Relaxed structures: Ga(010) on Ta-ended TaN(0001) (ε-TaN structure)

The metal film is strained to fit the substrate, and the learned potential PET-MAD placed it. DFT then relaxed the substrate's upper half and the film's two nearest planes, with the rest of the film rigid.

The strained film alone (72 Ga atoms), relaxed in r2SCAN+rVV10:
72
Lattice="0 8.9876 0 -12.9725 4.4938 0 0 0 29.2269" pbc="T T F"
Ga -7.883 10.865 13.373
Ga -3.639 3.798 13.936
Ga -1.418 6.942 13.981
Ga -3.016 9.18 14.02
Ga -5.278 10.507 13.957
Ga -11.987 12.946 14.049
Ga -1.138 2.141 14.253
Ga -10.311 10.643 14.377
Ga -7.657 4.218 14.478
Ga -7.417 8.78 15.019
Ga -12.385 8.603 15.298
Ga -5.993 6.122 15.794
Ga -11.732 6.026 15.928
Ga -8.65 6.238 15.935
Ga -10.041 3.848 16.041
Ga -1.917 4.511 15.971
Ga -9.902 8.479 16.02
Ga -5.023 8.694 16.032
Ga -1.15 8.939 16.022
Ga -3.284 2.092 16.109
Ga -5.592 3.503 16.095
Ga -3.231 6.801 16.054
Ga -12.532 11.207 16.106
Ga -7.949 11.17 16.146
Ga -3.441 1.527 18.489
Ga -9.927 4.538 18.489
Ga -5.603 4.538 18.489
Ga -1.279 4.538 18.489
Ga -12.09 6.021 18.489
Ga -7.765 6.021 18.489
Ga -3.441 6.021 18.489
Ga -9.927 9.032 18.489
Ga -5.603 9.032 18.489
Ga -1.279 9.032 18.489
Ga -12.09 10.515 18.489
Ga -7.765 10.515 18.489
Ga -5.603 2.291 19.914
Ga -1.279 2.291 19.914
Ga -7.765 3.774 19.914
Ga -3.441 3.774 19.914
Ga -9.927 6.785 19.914
Ga -5.603 6.785 19.914
Ga -1.279 6.785 19.914
Ga -12.09 8.268 19.914
Ga -7.765 8.268 19.914
Ga -3.441 8.268 19.914
Ga -9.927 11.279 19.914
Ga -12.09 12.762 19.914
Ga -1.279 1.527 22.271
Ga -12.09 4.538 22.271
Ga -7.765 4.538 22.271
Ga -3.441 4.538 22.271
Ga -9.927 6.021 22.271
Ga -5.603 6.021 22.271
Ga -1.279 6.021 22.271
Ga -12.09 9.032 22.271
Ga -7.765 9.032 22.271
Ga -3.441 9.032 22.271
Ga -9.927 10.515 22.271
Ga -5.603 10.515 22.271
Ga -3.441 2.291 23.696
Ga -9.927 3.774 23.696
Ga -5.603 3.774 23.696
Ga -1.279 3.774 23.696
Ga -12.09 6.785 23.696
Ga -7.765 6.785 23.696
Ga -3.441 6.785 23.696
Ga -9.927 8.268 23.696
Ga -5.603 8.268 23.696
Ga -1.279 8.268 23.696
Ga -12.09 11.279 23.696
Ga -7.765 11.279 23.696

The substrate's slab alone (45 N and 45 Ta atoms), relaxed in r2SCAN+rVV10:
90
Lattice="0 8.9876 0 -12.9725 4.4938 0 0 0 29.2269" pbc="T T F"
Ta 0 0 5.5
N -0.967 1.674 5.515
N -3.561 2.819 5.515
N -11.04 4.494 5.515
Ta -7.784 4.494 5.5
N -5.851 4.494 5.515
Ta -2.595 4.494 5.5
N -0.662 4.494 5.515
N -8.75 6.168 5.515
N -3.561 6.168 5.515
N -11.345 7.313 5.515
N -6.156 7.313 5.515
N -0.967 7.313 5.515
Ta -10.378 8.987 5.5
N -8.445 8.987 5.515
Ta -5.189 8.987 5.5
N -3.256 8.987 5.515
N -11.345 10.662 5.515
N -6.156 10.662 5.515
N -8.75 11.807 5.515
Ta -2.595 1.498 6.701
Ta -5.189 2.996 6.701
Ta 0 2.996 6.701
Ta -10.378 5.992 6.701
Ta -5.189 5.992 6.701
Ta 0 5.992 6.701
Ta -7.784 7.49 6.701
Ta -2.595 7.49 6.701
Ta -7.784 10.486 6.701
Ta -10.378 11.983 6.701
Ta 0 0 8.281
N -1.019 1.765 8.281
N -3.613 2.729 8.281
N -10.935 4.494 8.281
Ta -7.784 4.494 8.281
N -5.746 4.494 8.281
Ta -2.595 4.494 8.281
N -0.557 4.494 8.281
N -8.802 6.259 8.281
N -3.613 6.259 8.281
N -11.397 7.223 8.281
N -6.208 7.223 8.281
N -1.019 7.223 8.281
Ta -10.378 8.988 8.281
N -8.34 8.988 8.281
Ta -5.189 8.988 8.281
N -3.151 8.988 8.281
N -11.397 10.752 8.281
N -6.208 10.752 8.281
N -8.802 11.717 8.281
Ta -2.595 1.498 9.713
Ta -5.189 2.995 9.713
Ta -0.001 2.995 9.713
Ta -10.378 5.992 9.713
Ta -5.189 5.992 9.713
Ta 0 5.992 9.713
Ta -7.784 7.489 9.713
Ta -2.595 7.489 9.713
Ta -7.784 10.486 9.713
Ta -10.379 11.983 9.713
Ta 0 0 11.212
N -1.015 1.757 11.165
N -3.61 2.737 11.166
N -10.943 4.494 11.166
Ta -7.783 4.494 11.212
N -5.754 4.494 11.166
Ta -2.594 4.494 11.212
N -0.565 4.494 11.166
N -8.798 6.251 11.165
N -3.609 6.251 11.165
N -11.393 7.23 11.166
N -6.204 7.23 11.166
N -1.015 7.23 11.166
Ta -10.378 8.987 11.212
N -8.349 8.988 11.166
Ta -5.189 8.987 11.212
N -3.16 8.988 11.166
N -11.393 10.745 11.165
N -6.204 10.745 11.165
N -8.799 11.724 11.166
Ta -2.595 1.5 12.582
Ta -5.19 2.997 12.582
Ta -0.001 2.996 12.582
Ta -10.378 5.993 12.582
Ta -5.189 5.993 12.582
Ta 0 5.993 12.582
Ta -7.785 7.49 12.582
Ta -2.596 7.49 12.582
Ta -7.784 10.487 12.582
Ta -10.379 11.984 12.582

The strained film alone (72 Ga atoms), relaxed in r2SCAN+rVV10:
72
Lattice="0 8.9876 0 -12.9725 4.4938 0 0 0 29.2269" pbc="T T F"
Ga -5.668 2.077 14.532
Ga -1.344 2.077 14.532
Ga -12.153 5.056 14.525
Ga -7.828 5.056 14.525
Ga -3.504 5.056 14.525
Ga -9.992 6.57 14.532
Ga -5.668 6.57 14.532
Ga -1.344 6.57 14.532
Ga -12.153 9.55 14.525
Ga -7.828 9.55 14.525
Ga -3.504 9.55 14.525
Ga -9.992 11.064 14.532
Ga -7.825 2.783 16.137
Ga -3.501 2.783 16.137
Ga -9.985 4.347 16.139
Ga -5.661 4.347 16.139
Ga -1.337 4.347 16.139
Ga -12.149 7.276 16.137
Ga -7.825 7.276 16.137
Ga -3.501 7.276 16.137
Ga -9.985 8.841 16.139
Ga -5.661 8.841 16.139
Ga -1.337 8.841 16.139
Ga -12.149 11.77 16.137
Ga -1.338 0.578 18.578
Ga -3.5 2.061 18.578
Ga -9.986 5.072 18.578
Ga -5.662 5.072 18.578
Ga -1.338 5.072 18.578
Ga -12.148 6.555 18.578
Ga -7.824 6.555 18.578
Ga -3.5 6.555 18.578
Ga -9.986 9.566 18.578
Ga -5.662 9.566 18.578
Ga -12.148 11.049 18.578
Ga -7.824 11.049 18.578
Ga -5.662 2.825 20.003
Ga -1.338 2.825 20.003
Ga -12.148 4.308 20.003
Ga -7.824 4.308 20.003
Ga -3.5 4.308 20.003
Ga -9.986 7.319 20.003
Ga -5.662 7.319 20.003
Ga -1.338 7.319 20.003
Ga -12.148 8.802 20.003
Ga -7.824 8.802 20.003
Ga -3.5 8.802 20.003
Ga -9.986 11.813 20.003
Ga -5.662 2.061 22.36
Ga -1.338 2.061 22.36
Ga -12.148 5.072 22.36
Ga -7.824 5.072 22.36
Ga -3.5 5.072 22.36
Ga -9.986 6.555 22.36
Ga -5.662 6.555 22.36
Ga -1.338 6.555 22.36
Ga -12.148 9.566 22.36
Ga -7.824 9.566 22.36
Ga -3.5 9.566 22.36
Ga -9.986 11.049 22.36
Ga -7.824 2.825 23.785
Ga -3.5 2.825 23.785
Ga -9.986 4.308 23.785
Ga -5.662 4.308 23.785
Ga -1.338 4.308 23.785
Ga -12.148 7.319 23.785
Ga -7.824 7.319 23.785
Ga -3.5 7.319 23.785
Ga -9.986 8.802 23.785
Ga -5.662 8.802 23.785
Ga -1.338 8.802 23.785
Ga -12.148 11.813 23.785
